Relaxed point defects in Zn2SnGeAs4 (I-4)

Each is one defect in a periodic cell, named by the atoms that it adds and removes. Nearby atoms may have rearranged, and its site needn't be the most stable one. Unless it was free, the lattice is the bulk crystal's, which may come from another functional.

Cr in place of one Sn atom (As24CrGe6Sn5Zn12, charge -4, atomic moments summing to 3.2 μB), loosely relaxed in r2SCAN:
48
Lattice="2.8841 -8.6522 -5.7471 2.8841 8.6522 -5.7471 8.6522 -2.8841 5.7471" pbc="T T T"
Zn 5.79 -0.019 -11.435
Zn 5.656 -2.858 -8.584
As 10.001 -1.508 -7.25
As 7.251 -4.217 -7.247
As 4.3 -1.409 -7.189
As 7.222 1.433 -7.189
As 4.267 4.227 -7.241
Sn 5.788 -5.782 -5.753
Zn 2.926 -2.833 -5.786
Cr 5.762 0.019 -5.751
Zn 8.609 2.825 -5.767
Zn 8.579 -2.833 -5.704
Zn 2.905 2.839 -5.688
As 7.336 -7.299 -4.283
As 4.301 -4.224 -4.272
As 10.009 -4.238 -4.304
As 7.196 -1.436 -4.324
As 4.319 1.451 -4.317
As 7.239 4.23 -4.255
As 13.028 -1.505 -4.243
As 10.016 1.497 -4.205
As 4.275 7.269 -4.177
Zn 2.987 -5.782 -2.871
Zn 8.665 -5.763 -2.898
Ge 5.878 -2.868 -2.876
Ge 11.548 -2.949 -2.857
Zn 8.632 -0.104 -2.9
Zn 2.932 0.056 -2.891
Ge 5.654 2.869 -2.903
Ge 11.554 2.874 -2.852
Ge 5.77 -8.565 -2.841
As 7.121 1.382 -1.571
As 10.123 -7.086 -1.478
As 7.156 -4.482 -1.485
As 4.391 -1.388 -1.547
As 10.203 -1.395 -1.493
As 1.413 1.302 -1.463
As 10.173 4.398 -1.491
Zn 5.785 -0.024 -0.06
Sn 8.635 -8.634 -0.008
Sn 2.874 -2.854 -0.004
Sn 8.67 -2.932 -0.032
Sn 8.619 2.866 -0.021
As 7.162 -1.403 1.449
As 10.175 -4.398 1.525
As 10.133 1.37 1.458
Zn 5.756 -2.88 2.851
Ge 8.647 -0.012 2.927

Cr in place of one Sn atom (As24CrGe6Sn5Zn12, charge -3, atomic moments summing to 3.8 μB), relaxed in r2SCAN:
48
Lattice="2.8841 -8.6522 -5.7471 2.8841 8.6522 -5.7471 8.6522 -2.8841 5.7471" pbc="T T T"
Zn 5.762 -0.003 -11.456
Zn 5.679 -2.851 -8.586
As 7.265 -4.212 -7.244
As 9.995 -1.508 -7.248
As 4.334 -1.403 -7.176
As 7.216 1.408 -7.178
As 4.259 4.237 -7.231
Sn 5.771 -5.74 -5.754
Zn 2.955 -2.843 -5.803
Zn 8.6 2.826 -5.778
Zn 8.582 -2.827 -5.694
Cr 5.764 0.018 -5.734
Sn 11.535 -0.016 -5.749
Zn 2.917 2.827 -5.685
As 7.302 -7.29 -4.304
As 10.006 -4.235 -4.286
As 7.186 -1.432 -4.308
As 4.334 1.446 -4.312
As 4.272 -4.231 -4.246
As 13.031 -1.517 -4.225
As 10.025 1.5 -4.246
As 7.259 4.219 -4.245
As 4.274 7.28 -4.23
Ge 5.755 -8.583 -2.852
Zn 8.657 -5.769 -2.896
Ge 5.851 -2.869 -2.904
Zn 8.647 -0.088 -2.903
Zn 2.911 0.058 -2.904
Ge 5.67 2.871 -2.897
Ge 11.554 2.86 -2.87
Zn 8.634 5.753 -2.867
Zn 2.965 -5.799 -2.841
Ge 11.555 -2.953 -2.842
As 7.141 1.391 -1.563
As 10.179 -7.145 -1.497
As 7.13 -4.437 -1.476
As 4.413 -1.403 -1.53
As 10.204 -1.388 -1.492
As 1.347 1.378 -1.488
As 10.179 4.369 -1.489
Zn 5.793 0.001 -0.057
Sn 2.894 -2.88 0.006
Sn 8.674 -2.911 -0.02
Sn 8.615 2.87 -0.002
As 10.179 -4.417 1.497
As 7.144 -1.386 1.474
As 10.143 1.357 1.48
Ge 8.639 -0.005 2.868

Cr in place of one Sn atom (As24CrGe6Sn5Zn12, charge -1, atomic moments summing to 2.6 μB), relaxed in r2SCAN:
48
Lattice="2.8841 -8.6522 -5.7471 2.8841 8.6522 -5.7471 8.6522 -2.8841 5.7471" pbc="T T T"
Zn 5.78 -0.003 -11.482
Zn 5.73 -2.858 -8.557
Ge 8.628 0.025 -8.568
Zn 5.801 2.819 -8.54
As 7.285 -4.265 -7.241
As 10.019 -1.508 -7.242
As 4.255 4.264 -7.23
As 4.258 -1.453 -7.138
As 7.258 1.417 -7.085
Cr 5.728 -0.012 -5.797
Sn 5.769 -5.777 -5.746
Zn 8.618 -2.838 -5.733
Sn 11.541 -0.018 -5.726
Zn 2.904 2.843 -5.737
As 7.159 -1.391 -4.363
As 4.388 1.436 -4.364
As 10.007 -4.237 -4.26
As 10.033 1.536 -4.265
As 7.282 4.249 -4.25
As 7.264 -7.309 -4.247
As 4.251 -4.293 -4.224
As 13.046 -1.543 -4.222
As 4.26 7.29 -4.221
Zn 8.644 -5.773 -2.885
Ge 5.785 -2.846 -2.932
Zn 2.922 0.025 -2.94
Zn 8.629 -0.021 -2.93
Ge 5.743 2.869 -2.906
Ge 11.54 -2.931 -2.84
As 10.161 -7.177 -1.507
As 7.134 -4.36 -1.529
As 4.402 -1.379 -1.518
As 10.174 -1.372 -1.525
As 1.378 1.362 -1.522
As 7.133 1.382 -1.516
As 10.18 4.382 -1.491
Zn 11.545 -5.822 -0.021
Zn 5.771 -5.74 -0.035
Sn 2.888 -2.87 0.015
Sn 8.67 -2.886 -0.02
Zn 5.768 -0.003 -0.017
Sn 8.64 2.879 0.003
As 10.171 -4.423 1.473
As 7.153 -1.372 1.477
As 10.175 1.362 1.503
Ge 8.663 -5.771 2.874
Zn 5.775 -2.885 2.874
Ge 8.656 -0.01 2.865

Cr in place of one Sn atom (As24CrGe6Sn5Zn12, atomic moments summing to 2.1 μB), relaxed in HSE06:
48
Lattice="2.8841 -8.6522 -5.7471 2.8841 8.6522 -5.7471 8.6522 -2.8841 5.7471" pbc="T T T"
Zn 5.772 -2.857 -8.578
Ge 8.634 0.007 -8.605
Zn 5.759 2.849 -8.591
As 10.025 -1.476 -7.252
As 4.235 4.275 -7.251
As 7.297 -4.279 -7.231
As 4.337 -1.374 -7.151
As 7.196 1.367 -7.172
Zn 2.936 -2.882 -5.752
Zn 8.589 2.857 -5.762
Sn 5.773 -5.774 -5.742
Zn 8.664 -2.858 -5.743
Cr 5.777 -0.001 -5.717
Sn 5.76 5.765 -5.75
As 7.16 -1.482 -4.325
As 13.026 -1.528 -4.258
As 4.356 1.465 -4.334
As 10.043 1.52 -4.271
As 7.254 -7.306 -4.249
As 4.27 -4.283 -4.231
As 10.052 -4.238 -4.232
As 7.248 4.246 -4.25
As 4.283 7.283 -4.245
Zn 8.641 -5.769 -2.878
Ge 5.766 -2.885 -2.891
Ge 11.559 -2.889 -2.851
Zn 2.904 0.006 -2.915
Zn 8.632 -0.019 -2.923
Ge 5.744 2.872 -2.895
As 10.197 -7.148 -1.509
As 7.1 -4.393 -1.501
As 4.403 -1.4 -1.509
As 10.157 -1.408 -1.511
As 1.379 1.387 -1.515
As 7.129 1.393 -1.516
As 10.177 4.37 -1.499
Sn 8.668 -8.638 -0.005
Sn 8.641 -2.904 -0.007
Zn 0.015 -0.005 0.002
Zn 5.773 -0.009 -0.007
Zn 11.532 -0.021 -0.003
Sn 8.648 2.881 -0.002
As 10.148 -4.42 1.478
As 7.174 -1.366 1.49
As 10.162 1.376 1.514
Ge 8.646 -5.769 2.861
Zn 5.772 -2.886 2.868
Ge 8.665 -0.001 2.871

Cr in place of one Sn atom (As24CrGe6Sn5Zn12, charge -1, atomic moments summing to 2.7 μB), relaxed in HSE06:
48
Lattice="2.8841 -8.6522 -5.7471 2.8841 8.6522 -5.7471 8.6522 -2.8841 5.7471" pbc="T T T"
Zn 5.781 -0.002 -11.473
Zn 5.715 -2.864 -8.577
Ge 8.632 0.032 -8.573
Zn 5.81 2.817 -8.539
As 7.274 -4.272 -7.246
As 4.241 -1.452 -7.18
As 10.011 -1.494 -7.248
As 4.257 4.28 -7.235
As 7.279 1.413 -7.096
Cr 5.733 -0.02 -5.797
Sn 5.764 -5.773 -5.748
Zn 8.601 -2.833 -5.737
Sn 11.534 -0.024 -5.729
Zn 2.92 2.838 -5.733
As 7.247 -7.311 -4.258
As 10.012 -4.235 -4.275
As 7.165 -1.404 -4.326
As 4.414 1.46 -4.334
As 10.055 1.531 -4.258
As 4.269 -4.283 -4.226
As 13.023 -1.542 -4.219
As 7.261 4.248 -4.249
As 4.28 7.288 -4.216
Zn 8.638 -5.772 -2.892
Ge 11.532 -2.943 -2.855
Ge 5.787 -2.849 -2.923
Zn 2.927 0.03 -2.94
Zn 8.639 -0.026 -2.914
Ge 5.743 2.884 -2.889
As 10.153 -7.189 -1.505
As 7.132 -4.346 -1.524
As 4.401 -1.398 -1.518
As 10.19 -1.396 -1.519
As 1.372 1.378 -1.52
As 7.132 1.4 -1.521
As 10.183 4.365 -1.487
Zn 11.546 -5.814 -0.025
Zn 5.778 -5.745 -0.026
Sn 2.885 -2.87 0.015
Sn 8.67 -2.881 -0.02
Zn 5.772 -0.006 -0.018
Sn 8.636 2.879 0.002
As 10.156 -4.419 1.474
As 7.171 -1.374 1.482
As 10.15 1.35 1.487
Ge 8.666 -5.768 2.875
Zn 5.773 -2.889 2.874
Ge 8.653 -0.008 2.868

Cr in place of one Sn atom (As24CrGe6Sn5Zn12, charge -2, atomic moments summing to 3.3 μB), relaxed in HSE06:
48
Lattice="2.8841 -8.6522 -5.7471 2.8841 8.6522 -5.7471 8.6522 -2.8841 5.7471" pbc="T T T"
Zn 5.759 -0.006 -11.456
Zn 5.683 -2.844 -8.585
As 7.273 -4.245 -7.256
As 10 -1.483 -7.271
As 4.258 -1.409 -7.209
As 7.286 1.398 -7.21
As 4.266 4.249 -7.24
Sn 5.767 -5.741 -5.751
Zn 2.919 -2.86 -5.804
Sn 11.531 -0.019 -5.752
Zn 8.628 2.844 -5.794
Zn 8.572 -2.792 -5.723
Cr 5.763 0.007 -5.743
Zn 2.953 2.797 -5.697
Sn 5.77 5.758 -5.73
As 7.284 -7.294 -4.307
As 10.006 -4.213 -4.298
As 7.17 -1.404 -4.268
As 4.358 1.406 -4.252
As 10.047 1.509 -4.254
As 7.244 4.202 -4.251
As 4.284 -4.224 -4.25
As 13.009 -1.522 -4.228
As 4.293 7.284 -4.231
Ge 5.774 -8.59 -2.884
Zn 8.642 -5.756 -2.901
Ge 5.82 -2.855 -2.895
Ge 11.533 -2.942 -2.869
Zn 8.663 -0.058 -2.886
Zn 2.881 0.039 -2.868
Ge 5.701 2.862 -2.879
Ge 11.55 2.858 -2.869
Zn 8.638 5.741 -2.879
Zn 2.975 -5.811 -2.842
As 10.159 -7.164 -1.506
As 7.13 -4.377 -1.492
As 4.4 -1.419 -1.505
As 10.209 -1.408 -1.494
As 1.335 1.403 -1.476
As 7.146 1.405 -1.531
As 10.181 4.352 -1.489
Sn 8.677 -2.897 -0.008
Zn 5.794 -0.011 -0.04
Sn 8.628 2.878 0.011
As 10.157 -4.422 1.503
As 7.168 -1.384 1.486
As 10.152 1.34 1.474
Ge 8.645 0.002 2.869

Cr in place of one Sn atom (As24CrGe6Sn5Zn12, charge +2, atomic moments summing to 2.2 μB), relaxed in HSE06:
48
Lattice="2.8841 -8.6522 -5.7471 2.8841 8.6522 -5.7471 8.6522 -2.8841 5.7471" pbc="T T T"
Zn 5.754 -2.854 -8.57
Ge 8.64 0.014 -8.616
Zn 5.775 2.849 -8.581
As 7.32 -4.286 -7.225
As 10.014 -1.488 -7.24
As 7.221 1.384 -7.175
As 4.212 4.272 -7.247
As 4.314 -1.384 -7.143
Sn 5.774 -5.773 -5.769
Zn 2.935 -2.887 -5.752
Zn 8.602 2.862 -5.775
Zn 8.661 -2.845 -5.725
Cr 5.782 -0.008 -5.743
Zn 2.882 2.856 -5.736
As 7.158 -1.464 -4.31
As 4.358 1.446 -4.334
As 10.02 1.507 -4.264
As 7.267 -7.286 -4.227
As 4.259 -4.288 -4.222
As 10.046 -4.247 -4.227
As 13.033 -1.517 -4.234
As 7.257 4.26 -4.244
As 4.275 7.264 -4.219
Zn 8.662 -5.768 -2.867
Ge 5.762 -2.882 -2.916
Ge 11.564 -2.902 -2.87
Zn 2.906 0.008 -2.916
Zn 8.634 -0.018 -2.907
Ge 5.746 2.867 -2.928
Zn 8.653 5.768 -2.869
As 10.2 -7.153 -1.489
As 7.085 -4.383 -1.504
As 4.41 -1.402 -1.503
As 10.171 -1.396 -1.512
As 1.368 1.376 -1.502
As 7.118 1.401 -1.5
As 10.193 4.354 -1.49
Sn 8.666 -8.649 -0.019
Sn 2.868 -2.887 -0.036
Sn 8.645 -2.892 -0.045
Zn 0.01 -0.008 -0.009
Zn 5.767 0 -0.022
Sn 8.655 2.88 -0.002
As 10.146 -4.396 1.485
As 7.159 -1.382 1.507
As 10.169 1.376 1.529
Ge 8.65 -5.776 2.821
Ge 8.659 0.002 2.852

Cr in place of one Sn atom (As24CrGe6Sn5Zn12, charge -4, atomic moments summing to 3.3 μB), loosely relaxed in HSE06:
48
Lattice="2.8841 -8.6522 -5.7471 2.8841 8.6522 -5.7471 8.6522 -2.8841 5.7471" pbc="T T T"
Zn 5.784 -0.021 -11.432
Zn 5.643 -2.86 -8.588
As 7.249 -4.233 -7.246
As 9.997 -1.48 -7.244
As 4.28 -1.404 -7.204
As 7.249 1.426 -7.213
As 4.274 4.258 -7.243
Sn 5.796 -5.79 -5.751
Zn 2.913 -2.832 -5.8
Cr 5.777 0.01 -5.758
Zn 8.613 2.824 -5.77
Zn 8.58 -2.833 -5.7
Sn 11.515 0.018 -5.74
Zn 2.919 2.844 -5.688
As 7.326 -7.303 -4.279
As 4.318 -4.218 -4.286
As 10.026 -4.235 -4.308
As 7.191 -1.459 -4.294
As 4.331 1.46 -4.31
As 7.217 4.22 -4.254
As 13.008 -1.509 -4.234
As 10.018 1.494 -4.196
As 4.293 7.275 -4.176
Ge 5.779 -8.565 -2.85
Zn 2.998 -5.776 -2.874
Zn 8.659 -5.754 -2.893
Ge 11.547 -2.959 -2.863
Ge 5.881 -2.886 -2.886
Zn 8.625 -0.112 -2.877
Zn 2.937 0.059 -2.886
Ge 5.643 2.871 -2.901
Ge 11.55 2.874 -2.858
As 4.406 -1.422 -1.558
As 7.117 1.418 -1.562
As 10.105 -7.107 -1.471
As 7.15 -4.445 -1.477
As 10.218 -1.418 -1.49
As 1.414 1.314 -1.452
As 10.169 4.384 -1.504
Zn 5.78 -0.022 -0.067
Sn 2.882 -2.851 0.002
Sn 8.675 -2.918 -0.024
Sn 8.631 2.87 -0.016
As 7.167 -1.4 1.443
As 10.118 1.361 1.447
As 10.156 -4.399 1.527
Zn 5.744 -2.877 2.839
Ge 8.644 -0.014 2.926

Cr in place of one Sn atom (As24CrGe6Sn5Zn12, charge -3, atomic moments summing to 3.8 μB), relaxed in HSE06:
48
Lattice="2.8841 -8.6522 -5.7471 2.8841 8.6522 -5.7471 8.6522 -2.8841 5.7471" pbc="T T T"
Zn 5.762 -0.002 -11.451
Zn 5.664 -2.846 -8.594
As 9.985 -1.489 -7.258
As 7.263 -4.215 -7.246
As 4.302 -1.404 -7.2
As 7.245 1.41 -7.206
As 4.262 4.256 -7.241
Sn 5.77 -5.732 -5.754
Zn 2.944 -2.84 -5.811
Zn 8.608 2.818 -5.777
Zn 8.58 -2.824 -5.687
Cr 5.774 0.008 -5.746
Sn 11.523 -0.027 -5.745
Zn 2.934 2.828 -5.68
As 7.284 -7.295 -4.31
As 4.292 -4.216 -4.251
As 10.022 -4.232 -4.29
As 7.187 -1.45 -4.284
As 4.348 1.46 -4.295
As 13.005 -1.525 -4.221
As 10.037 1.491 -4.235
As 7.236 4.21 -4.25
As 4.297 7.284 -4.227
Ge 5.76 -8.572 -2.862
Zn 2.979 -5.801 -2.852
Zn 8.65 -5.768 -2.897
Ge 5.865 -2.876 -2.899
Zn 8.642 -0.102 -2.886
Zn 2.921 0.067 -2.899
Ge 5.659 2.881 -2.891
Ge 11.551 2.861 -2.874
Zn 8.627 5.75 -2.876
Ge 11.546 -2.962 -2.845
As 7.133 1.415 -1.564
As 10.163 -7.17 -1.49
As 7.135 -4.416 -1.463
As 4.422 -1.424 -1.531
As 10.22 -1.407 -1.484
As 1.344 1.399 -1.482
As 10.178 4.354 -1.49
Zn 5.796 -0.001 -0.056
Sn 2.895 -2.878 0.004
Sn 8.681 -2.902 -0.013
Sn 8.614 2.87 -0.002
As 10.164 -4.414 1.505
As 7.165 -1.384 1.48
As 10.124 1.346 1.468
Ge 8.639 -0.002 2.873
